Relaxed point defects in Na3ErV2O8 (P21/c)

Each is one defect in a periodic cell, named by the atoms that it adds and removes. Nearby atoms may have rearranged, and its site needn't be the most stable one. Unless it was free, the lattice is the bulk crystal's, which may come from another functional.

F in place of one O atom (Er8FNa24O63V16, charge +1), loosely relaxed in HSE06:
112
Lattice="0.3869 9.7011 7.142 -0.3869 9.7011 -7.142 -10.543 0 7.1592" pbc="T T T"
O -0.629 8.323 -5.283
O -1.995 10.992 -3.802
Er -5.637 9.7 -3.572
O -3.815 8.419 -3.363
Na -0.146 6.227 -2.129
O -1.262 8.367 -2.136
V -2.927 7.931 -1.981
O -5.234 11.075 -1.839
O -3.15 6.228 -1.71
Na -2.771 11.071 -1.475
O -1.671 3.522 -1.411
O -1.674 13.215 -1.421
O -3.553 8.752 -0.688
O -4.572 13.275 -0.209
Er -2.808 4.813 -0.014
Na -5.479 9.685 -0.011
Er -2.741 14.546 0.007
Na -10.891 9.743 0.072
O -6.339 6.114 0.22
O -0.927 15.833 0.234
O -0.925 6.135 0.28
O -1.923 0.991 0.664
O -7.379 10.658 0.669
O -1.934 10.651 0.679
O -3.782 6.187 1.429
O -3.823 15.865 1.423
Na -8.167 8.329 1.479
Na -2.807 8.41 1.468
Na -2.694 18.015 1.476
V -5.452 6.616 1.599
V -0.013 6.685 1.553
V -5.482 16.31 1.606
V -0.008 16.326 1.595
O -2.265 3.502 1.731
O -7.809 13.167 1.743
O -2.305 13.167 1.73
O -5.685 8.319 1.847
O -0.265 8.325 1.81
V -2.523 1.791 1.981
V -7.997 11.454 1.981
V -2.523 11.466 1.995
Na -5.353 3.455 2.127
O -9.65 10.977 2.146
Na -5.284 13.159 2.096
O -4.183 1.355 2.171
O -4.181 11.02 2.187
O -6.069 5.804 2.903
O -6.093 15.498 2.913
O -0.603 15.505 2.904
F -0.657 5.85 3.012
O -7.095 10.979 3.356
O -1.607 10.969 3.359
Na -2.565 4.8 3.61
Na -8.016 4.869 3.578
Er -10.732 9.687 3.604
Er -5.282 9.688 3.584
Na -2.555 14.576 3.554
O -8.913 8.415 3.823
O -3.46 8.414 3.794
Na -7.86 14.33 3.763
O -10.005 13.649 4.187
O -9.945 3.902 4.266
O -4.499 3.888 4.256
O -4.471 13.601 4.274
O -0.869 8.329 4.92
O -6.356 8.372 5.016
Na -5.233 15.953 5.05
O -6.352 18.073 4.965
Na -5.236 6.238 5.061
V -2.536 7.921 5.149
V -8.008 17.618 5.14
V -8.017 7.926 5.197
Na -10.641 15.953 5.193
O -10.282 11.119 5.282
O -4.854 11.081 5.3
O -8.249 6.222 5.449
O -2.773 6.221 5.413
O -8.216 15.92 5.43
V -10.55 12.818 5.521
V -10.549 3.101 5.579
V -5.087 3.07 5.568
V -5.091 12.775 5.566
Na -7.824 1.344 5.66
Na -7.84 11.063 5.662
Na -2.394 11.067 5.656
O -6.758 13.215 5.721
O -6.759 3.494 5.753
O -8.625 18.441 6.439
O -8.634 8.734 6.508
O -3.108 8.75 6.463
O -9.64 13.339 6.874
O -9.672 3.632 6.953
O -4.205 13.255 6.96
Er -7.789 4.821 7.139
Na -5.057 9.695 7.146
Na -10.481 9.838 7.198
Er -7.792 14.566 7.174
O -6.009 6.126 7.379
O -7.001 10.665 7.808
O -8.954 6.265 8.524
Na -7.705 8.377 8.628
O -8.886 15.895 8.561
O -7.399 13.168 8.883
O -5.304 8.316 8.997
V -7.616 11.462 9.122
Na -10.375 3.316 9.205
Na -10.381 13.191 9.232
O -9.283 11.012 9.286
O -6.716 10.952 10.485
Er -10.316 9.744 10.785
O -8.545 8.384 10.907
O -9.901 11.094 12.477

F in place of one O atom (Er8FNa24O63V16, atomic moments summing to 1 μB), relaxed in HSE06:
112
Lattice="0.3869 9.7011 7.142 -0.3869 9.7011 -7.142 -10.543 0 7.1592" pbc="T T T"
O -0.613 8.328 -5.295
O -2.013 10.979 -3.788
Er -0.193 9.698 -3.559
O -3.838 8.429 -3.371
O -1.28 8.359 -2.181
Na -0.175 6.22 -2.055
V -2.942 7.934 -1.995
Na -0.121 15.949 -2.044
O -5.229 11.072 -1.852
O -3.187 6.234 -1.739
Na -2.774 11.068 -1.481
O -1.657 3.506 -1.409
O -1.664 13.218 -1.426
O -3.547 8.752 -0.688
O -4.555 13.27 -0.221
Er -2.718 4.87 -0.008
Na -5.479 9.68 -0.011
Er -2.736 14.551 -0.004
Na -10.867 9.779 0.078
O -6.37 6.134 0.22
O -0.947 6.099 0.229
O -0.915 15.827 0.228
O -1.922 0.975 0.672
O -7.4 10.638 0.667
O -1.951 10.688 0.664
O -3.813 6.184 1.427
Na -2.694 8.334 1.45
O -3.795 15.885 1.418
V 0.067 6.72 1.541
Na -8.167 8.317 1.493
Na -2.684 18.036 1.471
V -5.473 6.62 1.599
V -5.46 16.314 1.593
V -0.006 16.326 1.594
O -2.283 3.487 1.735
O -7.761 13.148 1.738
O -2.318 13.187 1.731
O -5.708 8.322 1.856
O -0.335 8.393 1.851
V -2.525 1.784 1.985
V -8.003 11.447 1.978
V -2.549 11.484 1.985
Na -5.309 3.482 2.09
O -9.671 11.016 2.147
Na -5.293 13.174 2.078
O -4.191 1.35 2.161
O -4.21 11.043 2.174
O -6.086 5.805 2.904
O -6.068 15.502 2.901
O -0.604 15.518 2.908
F -0.631 5.82 3.02
O -7.115 10.95 3.356
O -1.64 10.99 3.352
Na -8.013 4.847 3.584
Na -2.547 4.84 3.579
Er -5.277 9.697 3.581
Er 0.176 9.71 3.57
Na -2.56 14.582 3.552
Na -7.895 14.406 3.688
O -8.915 8.426 3.827
O -3.46 8.42 3.792
O -9.943 3.893 4.244
O -4.476 3.891 4.239
O -9.963 13.617 4.217
O -4.473 13.594 4.241
O -0.888 8.343 4.958
O -6.361 8.383 5.022
O -6.357 18.069 4.966
Na -5.245 6.226 5.051
Na -5.234 15.935 5.058
V -8.02 7.924 5.199
V -2.551 7.928 5.158
V -8.016 17.624 5.152
O -10.287 11.099 5.302
O -4.856 11.084 5.301
O -8.228 6.217 5.434
O -2.787 6.225 5.414
O -8.233 15.922 5.423
V -10.542 12.802 5.54
V -10.537 3.081 5.559
V -5.071 3.073 5.551
V -5.082 12.788 5.552
Na -7.843 1.366 5.653
O -6.734 3.495 5.731
Na -7.834 11.064 5.655
Na -2.386 11.082 5.666
O -6.755 13.23 5.71
O -8.647 8.703 6.523
O -3.138 8.752 6.47
O -8.618 18.433 6.465
O -9.62 3.567 6.924
O -9.643 13.312 6.906
O -4.194 13.281 6.926
Na -5.079 9.698 7.136
Er -7.792 4.831 7.157
Na -10.478 9.838 7.247
Er -7.8 14.558 7.161
O -5.964 6.109 7.361
O -7.022 10.653 7.804
O -8.851 6.145 8.576
Na -7.722 8.309 8.649
O -8.885 15.887 8.566
O -7.384 13.165 8.87
O -5.31 8.318 8.982
V -7.622 11.462 9.119
Na -10.358 3.467 9.192
Na -10.398 13.19 9.245
O -9.29 11.038 9.29
O -6.725 10.954 10.486
Er -4.879 9.703 10.703
O -8.554 8.402 10.929
O -9.916 11.079 12.451

F in place of one O atom (Er8FNa24O63V16, charge -1, atomic moments summing to 1.9 μB), loosely relaxed in HSE06:
112
Lattice="0.3869 9.7011 7.142 -0.3869 9.7011 -7.142 -10.543 0 7.1592" pbc="T T T"
O -0.618 8.326 -5.304
O -2.014 10.975 -3.785
Er -0.194 9.7 -3.569
O -3.843 8.452 -3.356
O -1.285 8.353 -2.199
Na -0.175 6.213 -2.063
Na -0.152 15.951 -2.082
V -2.947 7.927 -1.992
O -3.228 6.232 -1.764
O -5.216 11.068 -1.84
Na -2.77 11.066 -1.489
O -1.666 3.483 -1.415
O -1.662 13.213 -1.414
O -3.527 8.741 -0.67
O -4.548 13.27 -0.211
Er -2.699 4.876 -0.024
Na -10.904 9.737 0.034
Na -5.449 9.699 0.015
Er -2.74 14.552 -0.001
O -0.974 6.051 0.128
O -6.378 6.124 0.222
O -0.904 15.819 0.218
O -1.934 0.959 0.678
O -7.401 10.62 0.682
O -1.963 10.712 0.654
O -3.821 6.171 1.431
O -3.767 15.913 1.417
V 0.07 6.686 1.498
Na -8.157 8.31 1.512
Na -2.606 8.286 1.463
Na -2.689 18.051 1.483
V -5.475 6.614 1.597
V -5.44 16.32 1.585
V -0.003 16.323 1.585
O -2.293 3.475 1.735
O -7.721 13.123 1.744
O -2.322 13.2 1.735
O -5.708 8.317 1.858
O -0.294 8.469 1.887
V -2.53 1.779 1.989
V -7.995 11.439 1.994
V -2.562 11.494 1.982
Na -5.298 3.485 2.09
Na -5.315 13.184 2.107
O -4.194 1.345 2.176
O -9.672 11.035 2.166
O -4.226 11.051 2.166
O -6.09 5.805 2.908
O -6.033 15.488 2.889
O -0.606 15.516 2.898
F -0.682 5.81 3.068
O -1.66 11.004 3.348
O -7.114 10.92 3.369
Er 0.157 9.691 3.536
Na -8.074 14.655 3.47
Na -7.997 4.82 3.61
Na -2.562 4.862 3.563
Er -5.264 9.692 3.578
Na -2.546 14.553 3.573
O -8.922 8.42 3.816
O -3.439 8.428 3.798
O -9.945 3.895 4.248
O -4.469 3.892 4.245
O -9.952 13.599 4.239
O -4.466 13.575 4.257
O -6.352 8.366 5.002
O -0.889 8.375 5.025
O -6.343 18.067 4.996
Na -5.239 6.214 5.052
Na -5.251 15.905 5.051
V -8.014 7.922 5.185
V -2.548 7.934 5.177
V -8.007 17.636 5.187
O -10.301 11.082 5.311
O -4.852 11.057 5.306
O -8.224 6.223 5.432
O -2.787 6.23 5.425
O -8.244 15.928 5.419
V -10.536 3.08 5.57
V -5.066 3.071 5.559
V -10.543 12.787 5.555
V -5.082 12.764 5.565
Na -7.861 1.383 5.676
O -6.718 3.49 5.732
Na -7.845 11.065 5.665
Na -2.379 11.076 5.667
O -6.749 13.203 5.739
O -8.628 8.718 6.504
O -3.167 8.746 6.483
O -8.605 18.428 6.513
O -9.606 3.557 6.93
O -4.2 13.247 6.936
O -9.644 13.291 6.924
Na -5.117 9.675 7.135
Er -7.806 14.547 7.139
Er -7.805 4.867 7.203
Na -10.514 9.777 7.235
O -5.914 6.107 7.343
O -7.037 10.65 7.824
O -8.886 15.883 8.561
O -8.712 6.076 8.66
Na -7.79 8.266 8.674
O -7.367 13.181 8.868
O -5.318 8.319 8.993
V -7.616 11.482 9.137
Na -10.361 3.522 9.201
O -9.279 11.09 9.333
Na -10.4 13.189 9.258
O -6.71 10.985 10.505
Er -4.894 9.705 10.716
O -8.526 8.448 10.977
O -9.917 11.089 12.471

Zn in place of one Na atom (Er8Na23O64V16Zn, charge +1), relaxed in r2SCAN:
112
Lattice="0.3869 9.7011 7.142 -0.3869 9.7011 -7.142 -10.543 0 7.1592" pbc="T T T"
O -0.582 8.433 -5.454
O -1.959 10.991 -3.758
O -3.852 8.395 -3.366
O -1.243 8.338 -2.228
Na -0.149 6.195 -2.106
Na -0.178 15.91 -2.125
V -2.916 7.919 -1.996
O -5.208 11.073 -1.868
O -3.173 6.212 -1.73
O -1.658 3.475 -1.352
Na -2.751 11.069 -1.441
O -1.652 13.19 -1.401
O -3.487 8.762 -0.669
O -4.569 13.28 -0.223
Er -2.744 4.86 -0.007
Na -5.396 9.726 0.008
Er -2.745 14.543 -0.021
O -6.357 6.108 0.207
O -0.925 6.165 0.197
O -0.909 15.819 0.171
Zn -10.7 9.926 0.274
O -7.319 10.71 0.579
O -1.65 0.927 0.67
O -1.901 10.669 0.719
O -3.784 15.885 1.441
Na -2.709 18.046 1.433
O -3.792 6.15 1.464
Na -8.114 8.266 1.524
Na -2.688 8.325 1.485
V 0.004 16.371 1.519
V -5.47 6.606 1.602
V -0.009 6.641 1.583
V -5.466 16.314 1.61
O -2.281 3.447 1.717
O -2.313 13.2 1.739
O -5.708 8.326 1.823
O -7.808 13.155 1.756
O -0.219 8.352 1.881
O -9.738 10.909 1.892
V -8.03 11.435 1.893
V -2.426 1.736 1.967
V -2.539 11.493 2.027
O -4.078 1.225 2.091
Na -5.262 3.406 2.055
Na -5.306 13.174 2.079
O -4.219 11.042 2.164
O -6.12 5.81 2.917
O -0.629 5.796 2.888
O -6.073 15.486 2.932
O -0.608 15.612 2.879
O -7.222 10.866 3.299
O -1.639 11.015 3.432
Na -2.647 14.731 3.43
Na -2.618 4.935 3.489
Er -10.693 9.676 3.6
Er -5.297 9.687 3.554
Er 0.15 9.718 3.624
Na -7.901 4.661 3.714
Na -7.958 14.516 3.657
O -8.912 8.381 3.767
O -3.491 8.414 3.764
O -4.48 3.897 4.201
O -4.436 13.584 4.211
O -9.919 3.723 4.28
O -9.916 13.608 4.255
O -0.909 8.297 4.925
Na -5.254 6.208 5.048
O -6.343 8.359 5.014
V -2.582 7.923 5.15
Na -5.279 15.966 5.08
O -6.414 18.174 5.097
V -8.015 7.894 5.166
O -10.253 11.057 5.285
O -4.921 11.068 5.28
V -8.077 17.709 5.276
O -8.243 6.18 5.421
O -2.845 6.217 5.423
V -5.078 3.081 5.531
V -5.081 12.789 5.529
O -8.264 15.994 5.474
Na -7.77 1.382 5.591
Na -7.815 11.077 5.644
V -10.521 12.768 5.57
V -10.546 3.016 5.66
O -6.76 3.524 5.711
Na -2.404 11.047 5.744
O -6.755 13.269 5.668
O -8.647 8.706 6.48
O -3.15 8.797 6.467
O -8.785 18.531 6.608
O -4.172 13.262 6.923
O -9.652 3.611 6.999
Na -5.191 9.575 7.049
O -9.62 13.253 6.958
Er -7.799 4.864 7.175
Na -10.487 9.77 7.222
Er -7.8 14.54 7.159
O -5.965 6.107 7.361
O -7.049 10.636 7.79
O -8.883 15.907 8.52
O -8.875 6.2 8.575
Na -7.817 8.344 8.659
O -7.37 13.178 8.871
O -5.348 8.321 9.003
V -7.622 11.469 9.122
Na -10.375 3.551 9.279
Na -10.398 13.196 9.269
O -9.29 11.037 9.364
O -6.665 10.989 10.479
Er -4.871 9.692 10.706
O -8.537 8.494 11.015
O -9.935 10.944 12.718

Zn in place of one Na atom (Er8Na23O64V16Zn, charge -1, atomic moments summing to 1.9 μB), loosely relaxed in r2SCAN:
112
Lattice="0.3869 9.7011 7.142 -0.3869 9.7011 -7.142 -10.543 0 7.1592" pbc="T T T"
O -0.591 8.367 -5.371
O -2.009 10.901 -3.716
Er -0.218 9.701 -3.558
O -3.89 8.344 -3.371
O -1.255 8.293 -2.231
Na -0.151 6.215 -2.089
Na -0.145 15.943 -2.083
V -2.934 7.898 -2.003
O -5.192 11.081 -1.862
O -3.183 6.199 -1.714
Na -2.773 11.041 -1.458
O -1.678 3.521 -1.441
O -1.68 13.187 -1.42
O -3.51 8.759 -0.684
O -9.228 8.849 -0.46
Na -5.566 9.537 -0.161
O -4.556 13.282 -0.194
Er -2.723 4.835 0.036
Er -2.727 14.547 0.008
O -6.375 6.135 0.186
O -0.908 6.147 0.211
Zn -10.726 9.898 0.233
O -0.882 15.788 0.192
O -1.579 0.901 0.603
O -7.311 10.73 0.608
O -1.912 10.658 0.706
O -3.8 6.204 1.411
O -3.783 15.918 1.405
Na -2.687 18.094 1.446
Na -8.184 8.311 1.546
Na -2.678 8.349 1.451
V -5.479 6.623 1.583
V 0.005 6.643 1.591
V -5.47 16.312 1.59
V 0.01 16.329 1.57
O -2.223 3.479 1.687
O -2.275 13.204 1.748
O -5.735 8.341 1.821
O -7.822 13.181 1.765
V -2.442 1.714 1.931
O -0.223 8.356 1.851
V -8.019 11.455 1.929
O -9.71 10.926 1.956
V -2.521 11.492 2.029
O -4.139 1.179 2.06
Na -5.262 3.367 2.09
Na -5.326 13.174 2.1
O -4.199 11.074 2.218
O -6.097 5.807 2.905
O -0.604 5.821 2.914
O -6.065 15.47 2.913
O -0.618 15.542 2.91
O -7.175 10.906 3.329
O -1.616 11.007 3.415
Na -7.981 4.797 3.601
Na -2.476 4.754 3.599
Er -5.289 9.692 3.559
Na -2.533 14.557 3.59
Na -8.074 14.665 3.569
O -3.486 8.398 3.742
O -8.918 8.406 3.807
O -9.914 3.803 4.241
O -4.471 3.908 4.23
O -9.942 13.57 4.213
O -4.451 13.581 4.222
O -0.907 8.304 4.918
Na -5.237 6.2 5.038
O -6.339 8.355 5.004
Na -5.272 16.017 5.045
V -2.575 7.905 5.13
O -6.379 18.237 5.111
V -8.014 7.91 5.187
O -10.26 11.047 5.317
O -4.889 11.061 5.3
V -8.078 17.718 5.302
O -8.253 6.188 5.422
O -2.812 6.195 5.413
V -10.543 12.761 5.549
V -5.078 12.782 5.549
O -8.356 15.953 5.489
Na -7.797 1.349 5.601
V -10.555 3.059 5.596
V -5.068 3.079 5.558
Na -7.819 11.076 5.637
O -6.754 3.506 5.73
Na -2.334 11.012 5.735
O -6.755 13.231 5.704
O -3.158 8.765 6.448
O -8.632 8.715 6.518
O -9.645 13.267 6.933
O -4.171 13.263 6.941
O -9.668 3.626 6.962
Er -7.83 14.577 7.111
Er -7.811 4.852 7.155
Na -5.079 9.713 7.177
O -5.969 6.09 7.343
Na -10.424 9.852 7.291
O -7.04 10.661 7.781
O -8.855 6.2 8.58
O -8.863 15.87 8.601
Na -7.8 8.341 8.697
O -7.399 13.196 8.857
O -5.381 8.311 8.991
V -7.63 11.49 9.111
Na -10.404 3.49 9.222
Na -10.377 13.2 9.239
O -9.311 11.055 9.317
O -6.671 11.029 10.472
Er -4.882 9.696 10.699
Er -10.324 9.69 10.775
O -8.518 8.519 10.952
O -9.924 11.01 12.616

Zn in place of one Na atom (Er8Na23O64V16Zn, atomic moments summing to 0.9 μB), loosely relaxed in r2SCAN:
112
Lattice="0.3869 9.7011 7.142 -0.3869 9.7011 -7.142 -10.543 0 7.1592" pbc="T T T"
O -0.585 8.418 -5.427
O -1.958 10.974 -3.746
O -3.878 8.368 -3.371
O -1.257 8.311 -2.252
Na -0.144 6.191 -2.121
Na -0.149 15.918 -2.138
V -2.93 7.908 -2.004
O -5.211 11.076 -1.868
O -3.196 6.204 -1.726
O -1.661 3.488 -1.375
Na -2.752 11.06 -1.441
O -1.65 13.178 -1.385
O -3.496 8.763 -0.679
O -4.56 13.291 -0.23
Na -5.478 9.631 -0.076
Er -2.73 4.849 -0.004
Er -2.732 14.552 -0.025
O -6.347 6.096 0.221
O -0.928 6.177 0.189
O -0.898 15.82 0.157
Zn -10.719 9.905 0.263
O -1.635 0.919 0.645
O -7.314 10.711 0.592
O -1.888 10.671 0.721
O -3.774 15.896 1.437
Na -2.711 18.086 1.431
O -3.783 6.158 1.467
Na -8.147 8.291 1.546
Na -2.676 8.353 1.457
V 0.002 16.364 1.525
V -5.463 6.609 1.613
V -0.012 6.649 1.579
V -5.461 16.312 1.618
O -2.279 3.459 1.699
O -2.309 13.209 1.736
O -5.714 8.33 1.822
O -7.806 13.169 1.77
O -0.219 8.36 1.881
O -9.721 10.902 1.927
V -8.022 11.441 1.911
V -2.426 1.73 1.958
Na -5.244 3.371 2.037
V -2.525 11.5 2.031
O -4.088 1.201 2.095
Na -5.305 13.153 2.06
O -4.201 11.046 2.177
O -6.105 5.824 2.94
O -0.634 5.802 2.883
O -0.621 15.581 2.871
O -6.055 15.496 2.953
O -7.184 10.89 3.315
Na -2.649 4.961 3.447
O -1.622 11.026 3.434
Na -2.67 14.738 3.429
Er -5.289 9.691 3.55
Er -10.712 9.691 3.603
Er 0.176 9.717 3.635
Na -7.878 4.661 3.722
O -3.472 8.42 3.747
Na -7.923 14.489 3.692
O -8.909 8.399 3.795
O -4.487 3.892 4.191
O -4.442 13.563 4.191
O -9.893 3.748 4.283
O -9.913 13.62 4.269
O -0.904 8.308 4.939
O -6.331 8.371 5.028
Na -5.267 6.208 5.078
V -2.578 7.924 5.14
Na -5.294 15.992 5.095
O -6.401 18.219 5.119
V -8.007 7.904 5.186
O -10.239 11.058 5.299
O -4.914 11.063 5.287
V -8.074 17.717 5.296
O -8.229 6.186 5.431
O -2.845 6.215 5.409
V -5.078 3.082 5.53
V -5.082 12.785 5.521
O -8.256 15.984 5.486
Na -7.765 1.364 5.604
Na -7.805 11.075 5.624
V -10.518 12.769 5.581
V -10.545 3.026 5.65
O -6.762 3.524 5.712
Na -2.386 11.047 5.745
O -6.757 13.268 5.665
O -8.633 8.708 6.511
O -3.163 8.793 6.453
O -8.806 18.526 6.645
O -4.171 13.272 6.908
O -9.662 3.612 7.012
Na -5.199 9.571 7.047
O -9.619 13.251 6.974
Er -7.815 4.851 7.184
Er -7.806 14.554 7.156
Na -10.405 9.865 7.303
O -5.968 6.084 7.38
O -7.043 10.661 7.775
O -8.88 15.906 8.536
O -8.879 6.206 8.571
Na -7.813 8.328 8.694
O -7.364 13.191 8.874
O -5.363 8.32 8.993
V -7.624 11.48 9.113
Na -10.391 3.546 9.291
O -9.297 11.04 9.341
Na -10.401 13.221 9.293
O -6.673 10.995 10.472
Er -4.876 9.695 10.699
O -8.535 8.506 11.014
O -9.932 10.958 12.695

Zn in place of one Na atom (Er8Na23O64V16Zn, charge +1), relaxed in HSE06:
112
Lattice="0.3869 9.7011 7.142 -0.3869 9.7011 -7.142 -10.543 0 7.1592" pbc="T T T"
O -0.576 8.421 -5.45
O -1.957 10.994 -3.775
O -3.863 8.388 -3.347
O -1.264 8.343 -2.242
Na -0.151 6.203 -2.101
Na -0.179 15.917 -2.119
V -2.921 7.921 -1.994
O -5.216 11.085 -1.872
O -3.166 6.224 -1.725
Na -2.751 11.075 -1.446
O -1.634 13.193 -1.39
O -1.641 3.48 -1.345
O -3.483 8.757 -0.68
O -4.559 13.275 -0.241
Er -2.743 4.859 -0.009
Na -5.399 9.722 0.007
Er -2.743 14.543 -0.021
O -6.363 6.11 0.224
O -0.931 6.167 0.214
O -0.914 15.822 0.189
Zn -10.7 9.922 0.271
O -7.325 10.717 0.588
O -1.659 0.929 0.675
O -1.91 10.673 0.729
O -3.799 15.884 1.428
Na -2.712 18.044 1.439
O -3.808 6.145 1.451
Na -8.116 8.261 1.535
Na -2.688 8.319 1.487
V 0.001 16.368 1.521
V -5.474 6.602 1.604
V -0.013 6.637 1.586
V -5.467 16.312 1.611
O -2.29 3.432 1.713
O -2.32 13.188 1.734
O -5.701 8.312 1.829
O -7.816 13.141 1.751
O -0.21 8.338 1.887
O -9.724 10.905 1.903
V -8.028 11.431 1.892
V -2.421 1.73 1.963
Na -5.261 3.4 2.048
V -2.536 11.491 2.026
O -4.059 1.222 2.104
Na -5.303 13.168 2.072
O -4.201 11.038 2.175
O -6.112 5.816 2.909
O -0.623 5.801 2.879
O -6.063 15.494 2.922
O -0.601 15.618 2.869
O -7.212 10.874 3.281
O -1.633 11.016 3.413
Na -2.649 14.73 3.431
Na -2.621 4.937 3.489
Er -10.693 9.679 3.596
Er -5.295 9.686 3.554
Er 0.15 9.714 3.625
Na -7.901 4.663 3.714
Na -7.953 14.514 3.656
O -8.919 8.381 3.789
O -3.494 8.41 3.78
O -4.488 3.892 4.211
O -4.444 13.578 4.221
O -9.927 3.719 4.291
O -9.92 13.606 4.264
O -0.925 8.303 4.92
O -6.36 8.364 5.003
Na -5.255 6.216 5.056
Na -5.28 15.971 5.086
O -6.43 18.178 5.086
V -8.019 7.899 5.171
V -2.585 7.927 5.151
O -10.264 11.07 5.28
O -4.931 11.082 5.273
V -8.078 17.711 5.278
O -8.236 6.194 5.428
O -2.835 6.23 5.429
V -5.074 3.083 5.53
V -5.08 12.793 5.528
O -8.256 16.007 5.477
Na -7.768 1.386 5.583
Na -7.816 11.084 5.637
V -10.516 12.773 5.567
V -10.544 3.02 5.659
O -6.742 3.526 5.722
Na -2.407 11.055 5.735
O -6.741 13.274 5.681
O -8.64 8.702 6.475
O -3.144 8.793 6.456
O -8.774 18.524 6.599
O -9.615 13.25 6.941
O -4.165 13.257 6.906
O -9.647 3.609 6.981
Na -5.193 9.574 7.045
Er -7.801 4.865 7.175
Na -10.484 9.774 7.227
Er -7.8 14.541 7.161
O -5.972 6.111 7.379
O -7.056 10.641 7.798
O -8.901 15.903 8.512
O -8.893 6.195 8.566
Na -7.818 8.334 8.667
O -7.38 13.166 8.866
O -5.34 8.31 9.005
V -7.617 11.465 9.119
Na -10.375 3.543 9.275
Na -10.397 13.19 9.266
O -9.271 11.031 9.375
O -6.655 10.995 10.46
Er -4.872 9.692 10.706
O -8.541 8.487 11.032
O -9.944 10.956 12.714

Zn in place of one Na atom (Er8Na23O64V16Zn, atomic moments summing to 1 μB), relaxed in HSE06:
112
Lattice="0.3869 9.7011 7.142 -0.3869 9.7011 -7.142 -10.543 0 7.1592" pbc="T T T"
O -0.555 8.386 -5.414
O -1.948 10.946 -3.718
Er -0.208 9.711 -3.55
O -3.908 8.336 -3.35
O -1.281 8.3 -2.264
Na -0.147 6.206 -2.113
Na -0.166 15.916 -2.125
V -2.939 7.903 -2.004
O -5.237 11.088 -1.866
O -3.185 6.216 -1.718
Na -2.748 11.068 -1.47
O -1.626 3.504 -1.392
O -1.617 13.188 -1.354
O -3.494 8.758 -0.691
O -4.551 13.284 -0.244
Na -5.477 9.625 -0.078
Er -2.711 4.835 0.021
Er -2.735 14.554 -0.023
O -6.362 6.112 0.23
O -0.92 6.192 0.215
O -0.902 15.822 0.178
Zn -10.753 9.926 0.268
O -1.615 0.899 0.61
O -7.32 10.719 0.594
O -1.899 10.677 0.732
O -3.809 6.17 1.441
Na -2.672 8.34 1.447
O -3.793 15.901 1.419
Na -2.71 18.127 1.429
V 0.005 16.352 1.526
V -5.47 6.613 1.607
V -0.005 6.656 1.587
Na -8.16 8.282 1.57
V -5.466 16.309 1.618
O -2.27 3.497 1.682
O -2.319 13.195 1.735
O -5.717 8.322 1.827
O -7.811 13.15 1.758
O -0.199 8.358 1.888
O -9.693 10.899 1.938
V -8.016 11.436 1.902
V -2.431 1.73 1.952
Na -5.211 3.339 2.03
V -2.526 11.497 2.029
Na -5.302 13.147 2.048
O -4.134 1.175 2.093
Na 0.112 3.521 2.134
O -4.185 11.042 2.19
O -6.096 5.832 2.923
O -0.619 5.83 2.883
O -6.048 15.495 2.94
O -0.601 15.576 2.861
O -7.175 10.891 3.285
Na -2.641 4.944 3.441
O -1.622 11.027 3.417
Na -2.665 14.74 3.435
Er -5.282 9.683 3.554
Er 0.157 9.724 3.636
Na -7.868 4.668 3.723
O -3.479 8.402 3.749
Na -7.925 14.485 3.685
O -8.912 8.396 3.828
O -4.501 3.89 4.213
O -4.451 13.557 4.192
O -9.893 3.754 4.29
O -9.918 13.618 4.282
O -0.924 8.309 4.922
O -6.347 8.375 5.015
Na -5.265 6.216 5.079
V -2.583 7.915 5.128
Na -5.278 15.993 5.097
O -6.451 18.2 5.129
V -8.009 7.908 5.192
O -10.225 11.077 5.308
O -4.928 11.077 5.28
V -8.09 17.719 5.303
O -8.223 6.199 5.439
O -2.831 6.216 5.407
V -5.078 3.084 5.537
V -5.08 12.791 5.512
O -8.251 16.011 5.492
Na -7.762 1.382 5.591
V -10.53 3.035 5.642
Na -7.795 11.078 5.617
V -10.504 12.773 5.586
O -6.746 3.531 5.735
O -6.743 13.279 5.67
Na -2.382 11.05 5.771
O -3.176 8.761 6.426
O -8.62 8.701 6.51
O -8.811 18.529 6.619
O -4.166 13.274 6.877
O -9.654 3.614 6.986
O -9.602 13.253 6.962
Na -5.18 9.603 7.077
Er -7.816 4.861 7.185
Er -7.79 14.541 7.17
Na -10.401 9.865 7.299
O -5.972 6.087 7.396
O -7.061 10.666 7.792
O -8.891 15.893 8.523
O -8.885 6.209 8.571
Na -7.812 8.324 8.699
O -7.371 13.176 8.879
O -5.377 8.297 9.002
V -7.626 11.476 9.119
Na -10.4 13.213 9.289
O -9.285 11.035 9.355
O -6.689 10.981 10.461
Er -4.848 9.72 10.667
O -8.544 8.485 11.045
O -9.903 10.983 12.661
